Relaxed surfaces of Ca3Rh4Sn13 (Pm-3n)

Miller indices refer to the conventional cell with roughly a = 9.8 Å. A slab's termination, or an adsorbate's site, needn't be the most stable one. Unless it was free, the lattice is the bulk crystal's, which may come from another functional.

A (100) slab (12 Ca, 16 Rh and 52 Sn atoms), relaxed in r2SCAN with the first 40 atoms held:
80
Lattice="9.75 0 0 0 9.75 0 0 0 33.0219" pbc="T T F"
Sn 2.966 0 12.385
Sn 6.784 0 12.385
Sn 3.377 4.875 12.796
Sn 6.373 4.875 12.796
Rh 2.437 2.437 13.324
Rh 7.312 2.437 13.324
Ca 0 4.875 13.324
Rh 2.437 7.312 13.324
Rh 7.312 7.312 13.324
Sn 0 1.498 13.853
Sn 0 8.252 13.853
Sn 4.875 1.909 14.264
Sn 4.875 7.841 14.264
Ca 2.437 0 15.762
Ca 7.312 0 15.762
Sn 1.909 3.377 15.762
Sn 7.841 3.377 15.762
Sn 4.875 4.875 15.762
Sn 1.909 6.373 15.762
Sn 7.841 6.373 15.762
Sn 4.875 1.909 17.26
Sn 4.875 7.841 17.26
Sn 0 1.498 17.671
Sn 0 8.252 17.671
Rh 2.437 2.437 18.199
Rh 7.312 2.437 18.199
Ca 0 4.875 18.199
Rh 2.437 7.312 18.199
Rh 7.312 7.312 18.199
Sn 3.377 4.875 18.728
Sn 6.373 4.875 18.728
Sn 2.966 0 19.139
Sn 6.784 0 19.139
Sn 0 0 20.637
Ca 4.875 2.437 20.637
Sn 1.498 2.966 20.637
Sn 8.252 2.966 20.637
Sn 1.498 6.784 20.637
Sn 8.252 6.784 20.637
Ca 4.875 7.312 20.637
Sn 4.875 2.153 7.595
Sn 4.875 7.597 7.595
Sn 0 1.513 8.106
Sn 0 8.237 8.106
Ca 0 4.875 8.493
Rh 2.459 2.46 8.603
Rh 7.291 2.46 8.603
Rh 2.459 7.29 8.603
Rh 7.291 7.29 8.603
Sn 3.364 4.875 8.951
Sn 6.386 4.875 8.951
Sn 3.052 0 9.264
Sn 6.698 0 9.264
Sn 0 0 10.835
Sn 1.499 3.024 10.929
Sn 8.251 3.024 10.929
Sn 1.499 6.726 10.929
Sn 8.251 6.726 10.929
Ca 4.875 2.448 10.951
Ca 4.875 7.302 10.951
Sn 3.015 0 22.059
Sn 6.735 0 22.059
Sn 3.378 4.875 22.903
Sn 6.372 4.875 22.903
Rh 2.473 2.402 23.035
Rh 7.277 2.402 23.035
Rh 2.473 7.348 23.035
Rh 7.277 7.348 23.035
Ca 0 4.875 23.108
Sn 0 1.508 23.54
Sn 0 8.242 23.54
Sn 4.875 1.76 24.051
Sn 4.875 7.99 24.051
Ca 2.395 0 25.262
Ca 7.355 0 25.262
Sn 2.179 3.346 25.581
Sn 7.571 3.346 25.581
Sn 2.179 6.404 25.581
Sn 7.571 6.404 25.581
Sn 4.875 4.875 25.828

A (110) slab (12 Ca, 16 Rh and 52 Sn atoms), relaxed in r2SCAN:
80
Lattice="9.75 0 0 0 13.7886 0 0 0 28.8086" pbc="T T F"
Sn 0 7.095 7.328
Rh 2.454 3.481 8.016
Rh 7.296 3.481 8.016
Sn 0 4.18 8.195
Sn 4.875 2.889 8.442
Sn 1.61 1.112 8.623
Sn 8.14 1.112 8.623
Sn 3.2 5.909 8.593
Sn 6.55 5.909 8.593
Sn 1.52 8.857 9.37
Sn 8.23 8.857 9.37
Ca 4.875 8.631 9.496
Ca 0 11.98 9.486
Sn 3.327 11.434 9.868
Sn 6.423 11.434 9.868
Sn 0 6.129 10.425
Sn 4.875 0.873 10.599
Ca 2.364 3.52 10.86
Ca 7.386 3.52 10.86
Rh 2.412 13.63 10.899
Rh 7.338 13.63 10.899
Rh 2.482 7.003 11.025
Rh 7.268 7.003 11.025
Sn 0 0.969 11.25
Sn 4.875 5.907 11.31
Sn 3.333 9.113 12.361
Sn 6.416 9.113 12.361
Sn 1.471 11.72 12.535
Sn 8.279 11.72 12.535
Ca 0 8.6 12.734
Ca 4.875 12.057 12.872
Sn 4.875 3.598 13.15
Sn 3.049 1.047 13.2
Sn 6.701 1.047 13.2
Sn 0 3.032 13.311
Sn 1.95 5.879 13.334
Sn 7.8 5.879 13.334
Rh 2.444 3.429 14.238
Rh 7.305 3.429 14.238
Sn 0 0.043 14.37
Sn 4.875 6.937 14.439
Rh 2.43 10.323 14.571
Rh 7.319 10.323 14.571
Sn 4.875 9.927 15.497
Sn 2.925 12.773 15.475
Sn 6.825 12.773 15.475
Sn 1.826 7.941 15.608
Sn 7.924 7.941 15.608
Sn 0 10.492 15.659
Ca 0 5.163 15.936
Ca 4.875 1.705 16.075
Sn 3.404 4.826 16.274
Sn 6.346 4.826 16.274
Sn 1.541 2.219 16.448
Sn 8.208 2.219 16.448
Sn 0 12.801 17.499
Sn 4.875 7.863 17.558
Rh 2.393 0.109 17.784
Rh 7.357 0.109 17.784
Rh 2.463 6.736 17.91
Rh 7.287 6.736 17.91
Ca 2.511 10.415 17.948
Ca 7.239 10.415 17.948
Sn 0 7.767 18.209
Sn 4.875 13.023 18.384
Sn 1.548 4.54 18.941
Sn 8.202 4.54 18.941
Ca 0 1.736 19.313
Ca 4.875 5.086 19.322
Sn 3.355 1.963 19.439
Sn 6.395 1.963 19.439
Sn 3.265 8.007 20.186
Sn 6.485 8.007 20.186
Sn 1.675 12.803 20.216
Sn 8.075 12.803 20.216
Sn 0 9.784 20.367
Sn 4.875 11.075 20.613
Rh 2.421 10.375 20.793
Rh 7.329 10.375 20.793
Sn 4.875 0.201 21.48

A (210) slab (18 Ca, 24 Rh and 78 Sn atoms), relaxed in r2SCAN with the first 46 atoms held:
120
Lattice="9.75 0 0 0 21.8016 0 0 0 28.7573" pbc="T T F"
Sn 2.966 5.7 11.87
Sn 6.784 5.7 11.87
Sn 4.875 0.486 12.343
Sn 0 1.038 12.527
Sn 0 4.36 12.54
Sn 0 7.683 12.554
Sn 4.875 8.235 12.738
Sn 2.966 3.02 13.21
Sn 6.784 3.02 13.21
Sn 1.909 10.231 13.381
Sn 7.841 10.231 13.381
Sn 3.377 13.553 13.394
Sn 6.373 13.553 13.394
Rh 2.437 7.631 13.63
Rh 7.312 7.631 13.63
Ca 0 13.081 13.63
Rh 2.437 18.531 13.63
Rh 7.312 18.531 13.63
Sn 4.875 19.608 13.683
Sn 1.498 16.115 14.248
Sn 8.252 16.115 14.248
Sn 0 19.424 14.234
Ca 2.437 0 14.72
Ca 7.312 0 14.72
Ca 4.875 5.45 14.72
Sn 4.875 10.901 14.72
Ca 4.875 16.351 14.72
Sn 0 2.378 15.206
Sn 1.498 5.687 15.193
Sn 8.252 5.687 15.193
Sn 4.875 2.194 15.758
Rh 2.437 3.27 15.811
Rh 7.312 3.27 15.811
Ca 0 8.721 15.811
Rh 2.437 14.171 15.811
Rh 7.312 14.171 15.811
Sn 3.377 8.248 16.047
Sn 6.373 8.248 16.047
Sn 1.909 11.571 16.06
Sn 7.841 11.571 16.06
Sn 2.966 18.781 16.231
Sn 6.784 18.781 16.231
Sn 4.875 13.567 16.703
Sn 0 14.119 16.887
Sn 0 17.441 16.901
Sn 0 20.764 16.914
Sn 2.673 14.457 7.444
Sn 7.077 14.457 7.444
Sn 0 12.865 7.756
Sn 0 15.963 8.276
Sn 4.875 17.049 8.691
Sn 2.702 11.681 8.808
Sn 7.047 11.681 8.808
Sn 1.994 19.054 9.022
Sn 7.756 19.054 9.022
Sn 3.357 0.071 9.135
Sn 6.393 0.071 9.135
Sn 4.875 6.414 9.24
Rh 2.41 16.432 9.316
Rh 7.34 16.432 9.316
Rh 2.482 5.45 9.433
Rh 7.268 5.45 9.433
Ca 0 21.79 9.446
Sn 0 6.175 9.746
Sn 1.479 3.084 9.921
Sn 8.271 3.084 9.921
Sn 4.875 19.559 10.341
Ca 4.875 3.21 10.36
Ca 2.432 8.649 10.374
Ca 7.318 8.649 10.374
Ca 4.875 14.108 10.382
Sn 1.514 14.243 10.552
Sn 8.236 14.243 10.552
Sn 0 10.901 10.827
Sn 4.875 10.925 11.373
Ca 0 17.46 11.418
Rh 2.435 1.073 11.466
Rh 7.315 1.073 11.466
Rh 2.409 11.965 11.495
Rh 7.341 11.965 11.495
Sn 3.345 16.861 11.75
Sn 6.404 16.861 11.75
Sn 1.783 20.297 11.767
Sn 7.967 20.297 11.767
Sn 4.875 21.342 17.221
Sn 3.08 16.091 17.479
Sn 6.67 16.091 17.479
Sn 1.811 1.523 17.704
Sn 7.939 1.523 17.704
Sn 3.345 4.962 17.657
Sn 6.405 4.962 17.657
Ca 0 4.38 17.92
Rh 2.43 9.827 17.937
Rh 7.32 9.827 17.937
Rh 2.424 20.728 17.992
Rh 7.326 20.728 17.992
Sn 4.875 10.852 18.113
Sn 0 10.768 18.584
Sn 1.516 7.486 18.713
Sn 8.234 7.486 18.713
Ca 2.418 13.137 18.946
Ca 7.332 13.137 18.946
Ca 4.875 7.72 18.97
Ca 4.875 18.555 19.093
Sn 4.875 2.282 19.159
Sn 1.489 18.704 19.527
Sn 8.261 18.704 19.527
Sn 0 15.639 19.614
Rh 2.502 16.325 19.92
Rh 7.248 16.325 19.92
Rh 2.385 5.35 20.047
Rh 7.365 5.35 20.047
Ca 0 21.798 20.005
Sn 4.875 15.305 20.122
Sn 3.354 21.732 20.328
Sn 6.396 21.732 20.328
Sn 1.937 2.783 20.457
Sn 7.813 2.783 20.457
Sn 4.875 4.886 20.702
Sn 0 5.684 21.006

A (211) slab (18 Ca, 24 Rh and 78 Sn atoms), relaxed in r2SCAN with the first 52 atoms held:
120
Lattice="13.7886 0 0 0 16.8875 0 0 0 27.3219" pbc="T T F"
Sn 5.835 2.577 11.49
Sn 5.857 5.867 11.503
Sn 7.954 11.021 11.49
Sn 7.932 14.31 11.503
Rh 3.447 1.407 11.671
Rh 10.341 1.407 11.671
Rh 3.447 9.851 11.671
Rh 10.341 9.851 11.671
Sn 1.038 5.392 11.839
Sn 12.751 13.835 11.839
Sn 12.729 0.237 11.851
Sn 1.059 8.681 11.851
Sn 8.991 7.596 12.114
Sn 4.797 16.04 12.114
Sn 7.954 0.847 12.714
Ca 8.618 4.222 12.666
Sn 5.835 9.291 12.714
Ca 5.171 12.666 12.666
Sn 3.156 3.662 13.062
Sn 10.632 12.106 13.062
Sn 2.097 0.237 13.649
Sn 11.692 8.681 13.649
Sn 0 2.815 13.661
Sn 11.692 5.392 13.673
Rh 0 7.036 13.661
Ca 3.447 7.036 13.661
Rh 6.894 7.036 13.661
Sn 0 11.258 13.661
Sn 2.097 13.835 13.673
Rh 0 15.48 13.661
Rh 6.894 15.48 13.661
Ca 10.341 15.48 13.661
Sn 10.632 1.967 14.26
Sn 3.156 10.411 14.26
Sn 5.835 4.782 14.608
Sn 7.954 13.226 14.608
Ca 5.171 1.407 14.656
Ca 8.618 9.851 14.656
Sn 8.991 6.476 15.207
Sn 4.797 14.92 15.207
Sn 12.751 0.237 15.483
Sn 1.059 5.392 15.471
Sn 1.038 8.681 15.483
Sn 12.729 13.835 15.471
Rh 3.447 4.222 15.651
Rh 10.341 4.222 15.651
Rh 3.447 12.666 15.651
Rh 10.341 12.666 15.651
Sn 7.954 3.052 15.831
Sn 5.857 8.206 15.819
Sn 5.835 11.496 15.831
Sn 7.932 16.65 15.819
Sn 1.312 2.877 7.641
Sn 12.841 8.373 7.596
Sn 12.477 11.321 7.641
Sn 0.947 16.817 7.596
Sn 11.76 4.805 8.125
Rh 10.649 7.112 8.059
Sn 2.029 13.249 8.125
Rh 3.139 15.555 8.059
Ca 12.158 1.471 8.799
Ca 1.631 9.914 8.799
Sn 1.147 6.548 8.852
Sn 12.642 14.992 8.852
Sn 3.704 1.012 9.005
Sn 10.084 9.456 9.005
Sn 9.537 3.167 9.461
Sn 8.756 6.161 9.502
Sn 4.252 11.611 9.461
Sn 5.032 14.605 9.502
Sn 7.678 1.039 9.598
Rh 0.076 4.244 9.645
Sn 6.11 9.482 9.598
Rh 13.712 12.688 9.645
Ca 3.533 4.243 9.793
Ca 10.255 12.687 9.793
Rh 7.157 4.179 10.015
Rh 6.631 12.623 10.015
Sn 3.611 7.578 10.276
Sn 10.178 16.022 10.276
Sn 1.111 1.939 10.555
Sn 12.678 10.382 10.555
Ca 11.968 7.048 10.682
Ca 1.821 15.492 10.682
Sn 11.845 3.633 11.287
Sn 1.944 12.077 11.287
Sn 1.944 1.996 16.035
Sn 11.845 10.439 16.035
Ca 11.968 7.025 16.64
Ca 1.821 15.468 16.64
Sn 12.678 3.691 16.767
Sn 1.111 12.134 16.767
Sn 3.611 6.495 17.046
Sn 10.178 14.939 17.046
Rh 6.631 1.45 17.307
Rh 7.157 9.893 17.307
Ca 10.255 1.386 17.529
Ca 3.533 9.829 17.529
Rh 13.712 1.385 17.677
Sn 6.11 4.59 17.724
Rh 0.076 9.829 17.677
Sn 7.678 13.034 17.724
Sn 8.756 7.912 17.82
Sn 5.032 16.355 17.82
Sn 4.252 2.462 17.861
Sn 9.537 10.906 17.861
Sn 10.084 4.617 18.316
Sn 3.704 13.061 18.316
Ca 1.631 4.158 18.523
Sn 1.147 7.525 18.47
Ca 12.158 12.602 18.523
Sn 12.642 15.969 18.47
Sn 2.029 0.824 19.197
Sn 11.76 9.267 19.197
Rh 10.649 6.961 19.263
Rh 3.139 15.405 19.263
Sn 12.477 2.752 19.681
Sn 12.841 5.7 19.725
Sn 1.312 11.196 19.681
Sn 0.947 14.144 19.725
